Relaxed surfaces of YFeSi2 (Cmcm)

Miller indices refer to the conventional cell with roughly a = 4.0 Å, b = 16.3 Å, c = 3.9 Å. A slab's termination, or an adsorbate's site, needn't be the most stable one. Unless it was free, the lattice is the bulk crystal's, which may come from another functional.

A (010) slab (8 Fe, 16 Si and 8 Y atoms, net moment 1 μB), relaxed in r2SCAN with the first 16 atoms held:
32
Lattice="3.9421 0 0 0 7.8658 0 0 0 31.4861" pbc="T T F"
Si 0.986 4.668 6.358
Si 0.986 7.13 6.358
Si 2.957 3.989 7.555
Si 2.957 7.809 7.555
Y 0.986 1.966 8.643
Y 0.986 5.899 9.027
Si 2.957 0 10.006
Si 2.957 3.933 10.006
Fe 0.986 0 11.348
Fe 2.957 1.966 11.348
Fe 0.986 3.933 11.348
Fe 2.957 5.899 11.348
Si 0.986 1.966 12.69
Si 0.986 5.899 12.69
Y 2.957 0 13.936
Y 2.957 3.933 13.936
Si 0.986 1.966 15.056
Si 0.986 5.899 15.057
Si 2.957 1.966 16.3
Si 2.957 5.899 16.302
Y 0.986 3.934 17.414
Y 0.986 7.865 17.414
Si 2.957 1.966 18.663
Si 2.957 5.899 18.664
Fe 2.957 0 20.018
Fe 0.986 1.966 20.015
Fe 2.957 3.933 20.018
Fe 0.986 5.899 20.014
Si 0.986 0.001 21.524
Si 0.986 3.932 21.524
Y 2.957 1.966 22.327
Y 2.957 5.899 22.326

A (010) slab (8 Fe, 16 Si and 8 Y atoms, net moment 1.1 μB), relaxed in r2SCAN with the first 16 atoms held:
32
Lattice="3.9421 0 0 0 7.8658 0 0 0 31.4861" pbc="T T F"
Y 2.957 1.966 6.668
Y 2.957 5.899 6.669
Si 0.986 0 7.469
Si 0.986 3.933 7.469
Fe 2.957 0 8.975
Fe 0.986 1.966 8.978
Fe 2.957 3.933 8.975
Fe 0.986 5.899 8.979
Si 2.957 1.966 10.327
Si 2.957 5.899 10.328
Y 0.986 0 11.577
Y 0.986 3.933 11.577
Si 2.957 1.966 12.69
Si 2.957 5.899 12.69
Si 0.986 1.966 13.936
Si 0.986 5.899 13.936
Y 2.957 0.004 15.051
Y 2.957 3.929 15.051
Si 0.986 1.966 16.312
Si 0.986 5.899 16.306
Fe 0.986 0.011 17.649
Fe 0.986 3.922 17.649
Fe 2.957 5.899 17.556
Fe 2.957 1.966 17.656
Si 2.957 0.004 19.022
Si 2.957 3.929 19.022
Y 0.986 5.899 19.955
Y 0.986 1.966 20.365
Si 2.957 3.994 21.45
Si 2.957 7.805 21.45
Si 0.986 4.672 22.635
Si 0.986 7.126 22.635

A (010) slab with H added as an adsorbate (16 Fe, 1 H, 32 Si and 16 Y atoms, net moment 16 μB), relaxed in r2SCAN with the first 32 atoms held:
65
Lattice="-7.8841 0 0 -3.9421 -7.8658 0 0 0 31.4861" pbc="T T F"
Si -6.899 -3.197 6.358
Si -2.957 -3.197 6.358
Si -6.899 -0.735 6.358
Si -2.957 -0.735 6.358
Si -8.87 -3.877 7.555
Si -4.928 -3.877 7.555
Si -4.928 -0.056 7.555
Si -0.986 -0.056 7.555
Y -6.899 -5.899 8.643
Y -2.957 -5.899 8.643
Y -6.899 -1.966 9.027
Y -2.957 -1.966 9.027
Si -8.87 -3.933 10.006
Si -4.928 -3.933 10.006
Si -4.928 0 10.006
Si -0.986 0 10.006
Fe -8.87 -5.899 11.348
Fe -4.928 -5.899 11.348
Fe -6.899 -3.933 11.348
Fe -2.957 -3.933 11.348
Fe -4.928 -1.966 11.348
Fe -0.986 -1.966 11.348
Fe -6.899 0 11.348
Fe -2.957 0 11.348
Si -6.899 -5.899 12.69
Si -2.957 -5.899 12.69
Si -6.899 -1.966 12.69
Si -2.957 -1.966 12.69
Y -8.87 -3.933 13.936
Y -4.928 -3.933 13.936
Y -4.928 0 13.936
Y -0.986 0 13.936
Si -6.899 -5.9 15.065
Si -2.957 -5.898 15.065
Si -6.899 -1.967 15.061
Si -2.957 -1.966 15.055
Si -8.87 -5.899 16.312
Si -4.928 -5.899 16.312
Si -4.921 -1.966 16.291
Si -0.992 -1.966 16.291
Y -6.899 -3.92 17.445
Y -6.899 -0.012 17.444
Y -6.899 -7.853 17.468
Y -2.957 -3.945 17.468
Si -4.89 -1.965 18.715
Si -1.023 -1.965 18.715
Si -8.869 -5.9 18.779
Si -4.928 -5.9 18.779
Fe -10.841 -5.946 19.884
Fe -6.899 -5.853 19.883
Fe -8.825 -3.901 19.894
Fe -4.972 -3.901 19.894
Fe -6.899 -1.963 19.857
Fe -2.957 -1.963 19.863
Fe -4.973 -0.031 19.895
Fe -0.94 -0.031 19.895
Si -6.899 -7.842 20.946
Si -2.957 -3.954 20.936
Si -6.899 -3.905 21.204
Si -6.899 -0.026 21.208
Y -8.866 -5.9 21.932
Y -4.931 -5.9 21.932
Y -4.765 -1.964 22.108
Y -1.148 -1.964 22.108
H -2.957 -1.993 23.402

A (010) slab with H added as an adsorbate (16 Fe, 1 H, 32 Si and 16 Y atoms, net moment 16.5 μB), relaxed in r2SCAN with the first 32 atoms held:
65
Lattice="-7.8841 0 0 -3.9421 -7.8658 0 0 0 31.4861" pbc="T T F"
Si -6.899 -3.197 6.358
Si -2.957 -3.197 6.358
Si -6.899 -0.735 6.358
Si -2.957 -0.735 6.358
Si -8.87 -3.877 7.555
Si -4.928 -3.877 7.555
Si -4.928 -0.056 7.555
Si -0.986 -0.056 7.555
Y -6.899 -5.899 8.643
Y -2.957 -5.899 8.643
Y -6.899 -1.966 9.027
Y -2.957 -1.966 9.027
Si -8.87 -3.933 10.006
Si -4.928 -3.933 10.006
Si -4.928 0 10.006
Si -0.986 0 10.006
Fe -8.87 -5.899 11.348
Fe -4.928 -5.899 11.348
Fe -6.899 -3.933 11.348
Fe -2.957 -3.933 11.348
Fe -4.928 -1.966 11.348
Fe -0.986 -1.966 11.348
Fe -6.899 0 11.348
Fe -2.957 0 11.348
Si -6.899 -5.899 12.69
Si -2.957 -5.899 12.69
Si -6.899 -1.966 12.69
Si -2.957 -1.966 12.69
Y -8.87 -3.933 13.936
Y -4.928 -3.933 13.936
Y -4.928 0 13.936
Y -0.986 0 13.936
Si -6.899 -5.896 15.061
Si -2.957 -5.899 15.061
Si -6.899 -1.968 15.062
Si -2.957 -1.969 15.061
Si -8.869 -5.898 16.305
Si -4.928 -5.898 16.305
Si -4.926 -1.968 16.305
Si -0.987 -1.968 16.305
Y -6.899 -3.931 17.45
Y -2.957 -3.933 17.446
Y -6.899 -0.001 17.442
Y -2.957 -0.001 17.433
Si -8.869 -5.896 18.758
Si -4.928 -5.896 18.758
Si -4.921 -1.97 18.756
Si -0.992 -1.97 18.756
Fe -6.899 -1.985 19.848
Fe -6.899 -5.905 19.895
Fe -2.957 -5.886 19.881
Fe -8.875 -3.933 19.898
Fe -4.923 -3.933 19.898
Fe -2.957 -1.963 19.902
Fe -4.901 0 19.89
Fe -1.012 0 19.89
Si -6.899 -0.014 20.923
Si -6.899 -3.925 21.088
Si -2.957 -3.93 21.113
Si -2.957 -0.002 21.136
Y -8.862 -5.896 21.959
Y -4.935 -5.896 21.959
Y -8.853 -1.956 21.969
Y -4.944 -1.956 21.969
H -6.899 -0.172 22.654

A (010) slab (16 Fe, 32 Si and 16 Y atoms, net moment 15.9 μB), relaxed in r2SCAN with the first 32 atoms held:
64
Lattice="-7.8841 0 0 -3.9421 -7.8658 0 0 0 31.4861" pbc="T T F"
Si -6.899 -3.197 6.358
Si -2.957 -3.197 6.358
Si -6.899 -0.735 6.358
Si -2.957 -0.735 6.358
Si -8.87 -3.877 7.555
Si -4.928 -3.877 7.555
Si -4.928 -0.056 7.555
Si -0.986 -0.056 7.555
Y -6.899 -5.899 8.643
Y -2.957 -5.899 8.643
Y -6.899 -1.966 9.027
Y -2.957 -1.966 9.027
Si -8.87 -3.933 10.006
Si -4.928 -3.933 10.006
Si -4.928 0 10.006
Si -0.986 0 10.006
Fe -8.87 -5.899 11.348
Fe -4.928 -5.899 11.348
Fe -6.899 -3.933 11.348
Fe -2.957 -3.933 11.348
Fe -4.928 -1.966 11.348
Fe -0.986 -1.966 11.348
Fe -6.899 0 11.348
Fe -2.957 0 11.348
Si -6.899 -5.899 12.69
Si -2.957 -5.899 12.69
Si -6.899 -1.966 12.69
Si -2.957 -1.966 12.69
Y -8.87 -3.933 13.936
Y -4.928 -3.933 13.936
Y -4.928 0 13.936
Y -0.986 0 13.936
Si -6.899 -5.902 15.065
Si -2.957 -5.896 15.065
Si -6.899 -1.966 15.059
Si -2.957 -1.966 15.055
Si -8.87 -5.9 16.317
Si -4.928 -5.9 16.317
Si -4.926 -1.967 16.29
Si -0.987 -1.967 16.29
Y -10.841 -7.857 17.443
Y -6.899 -7.854 17.445
Y -6.899 -3.942 17.444
Y -2.957 -3.946 17.445
Si -4.881 -1.967 18.702
Si -1.032 -1.967 18.702
Si -8.87 -5.9 18.802
Si -4.927 -5.9 18.802
Fe -6.899 -5.929 19.92
Fe -2.957 -5.872 19.921
Fe -8.827 -3.875 19.917
Fe -4.97 -3.875 19.917
Fe -6.899 -1.964 19.87
Fe -2.957 -1.967 19.886
Fe -4.971 -0.06 19.917
Fe -0.943 -0.06 19.917
Si -2.957 -3.916 21.131
Si -2.957 -0.017 21.131
Si -10.841 -7.817 21.202
Si -6.899 -3.981 21.197
Y -8.869 -5.899 22.034
Y -4.928 -5.899 22.034
Y -4.888 -1.967 22.07
Y -1.025 -1.967 22.07

A (010) slab with N added as an adsorbate (16 Fe, 1 N, 32 Si and 16 Y atoms, net moment 14.2 μB), relaxed in r2SCAN with the first 32 atoms held:
65
Lattice="-7.8841 0 0 -3.9421 -7.8658 0 0 0 31.4861" pbc="T T F"
Si -6.899 -3.197 6.358
Si -2.957 -3.197 6.358
Si -6.899 -0.735 6.358
Si -2.957 -0.735 6.358
Si -8.87 -3.877 7.555
Si -4.928 -3.877 7.555
Si -4.928 -0.056 7.555
Si -0.986 -0.056 7.555
Y -6.899 -5.899 8.643
Y -2.957 -5.899 8.643
Y -6.899 -1.966 9.027
Y -2.957 -1.966 9.027
Si -8.87 -3.933 10.006
Si -4.928 -3.933 10.006
Si -4.928 0 10.006
Si -0.986 0 10.006
Fe -8.87 -5.899 11.348
Fe -4.928 -5.899 11.348
Fe -6.899 -3.933 11.348
Fe -2.957 -3.933 11.348
Fe -4.928 -1.966 11.348
Fe -0.986 -1.966 11.348
Fe -6.899 0 11.348
Fe -2.957 0 11.348
Si -6.899 -5.899 12.69
Si -2.957 -5.899 12.69
Si -6.899 -1.966 12.69
Si -2.957 -1.966 12.69
Y -8.87 -3.933 13.936
Y -4.928 -3.933 13.936
Y -4.928 0 13.936
Y -0.986 0 13.936
Si -6.898 -5.894 15.062
Si -2.957 -5.898 15.059
Si -6.899 -1.968 15.06
Si -2.956 -1.972 15.063
Si -8.872 -5.897 16.302
Si -4.925 -5.897 16.303
Si -8.868 -1.967 16.304
Si -4.929 -1.966 16.303
Y -6.898 -3.951 17.444
Y -2.957 -3.911 17.446
Y -2.957 -0.001 17.445
Y -6.898 -0.001 17.482
Si -8.894 -5.871 18.745
Si -4.903 -5.873 18.748
Si -8.846 -1.991 18.747
Si -4.954 -1.992 18.745
Fe -8.778 -7.864 19.86
Fe -6.902 -5.886 19.905
Fe -2.957 -5.824 19.855
Fe -6.897 -2.044 19.854
Fe -2.959 -1.976 19.907
Fe -1.076 -0.001 19.864
Fe -8.872 -3.93 19.968
Fe -4.927 -3.933 19.967
Si -6.898 0 20.838
Si -6.9 -3.952 21.233
Si -2.955 -3.913 21.236
Si -2.957 0 21.254
Y -9.063 -6.083 22.124
Y -4.737 -6.08 22.118
Y -8.675 -1.781 22.126
Y -5.122 -1.779 22.124
N -6.893 -0.004 22.635

A (010) slab (16 Fe, 32 Si and 16 Y atoms, net moment 15.1 μB), relaxed in r2SCAN with the first 32 atoms held:
64
Lattice="-7.8841 0 0 -3.9421 -7.8658 0 0 0 31.4861" pbc="T T F"
Si -6.899 -3.197 6.358
Si -2.957 -3.197 6.358
Si -6.899 -0.735 6.358
Si -2.957 -0.735 6.358
Si -8.87 -3.877 7.555
Si -4.928 -3.877 7.555
Si -4.928 -0.056 7.555
Si -0.986 -0.056 7.555
Y -6.899 -5.899 8.643
Y -2.957 -5.899 8.643
Y -6.899 -1.966 9.027
Y -2.957 -1.966 9.027
Si -8.87 -3.933 10.006
Si -4.928 -3.933 10.006
Si -4.928 0 10.006
Si -0.986 0 10.006
Fe -8.87 -5.899 11.348
Fe -4.928 -5.899 11.348
Fe -6.899 -3.933 11.348
Fe -2.957 -3.933 11.348
Fe -4.928 -1.966 11.348
Fe -0.986 -1.966 11.348
Fe -6.899 0 11.348
Fe -2.957 0 11.348
Si -6.899 -5.899 12.69
Si -2.957 -5.899 12.69
Si -6.899 -1.966 12.69
Si -2.957 -1.966 12.69
Y -8.87 -3.933 13.936
Y -4.928 -3.933 13.936
Y -4.928 0 13.936
Y -0.986 0 13.936
Si -10.841 -5.902 15.06
Si -6.899 -5.901 15.06
Si -6.898 -1.963 15.062
Si -2.956 -1.965 15.061
Si -8.871 -5.899 16.303
Si -4.926 -5.899 16.303
Si -8.868 -1.967 16.305
Si -4.928 -1.967 16.305
Y -6.898 -3.934 17.426
Y -2.956 -3.931 17.427
Y -2.956 -0.001 17.444
Y -6.898 -0.001 17.458
Si -8.902 -5.935 18.741
Si -4.894 -5.935 18.741
Si -8.837 -1.93 18.742
Si -4.959 -1.93 18.742
Fe -2.956 -5.87 19.921
Fe -6.898 -5.799 19.884
Fe -8.869 -3.933 19.915
Fe -4.926 -3.932 19.915
Fe -2.956 -2.067 19.885
Fe -6.898 -1.996 19.92
Fe -4.876 0 19.905
Fe -1.035 0 19.905
Si -6.898 0.001 21.031
Si -2.956 0 21.144
Si -2.956 -3.974 21.283
Si -6.897 -3.893 21.284
Y -8.887 -5.954 22.061
Y -4.908 -5.954 22.061
Y -4.946 -1.912 22.061
Y -0.965 -1.912 22.061
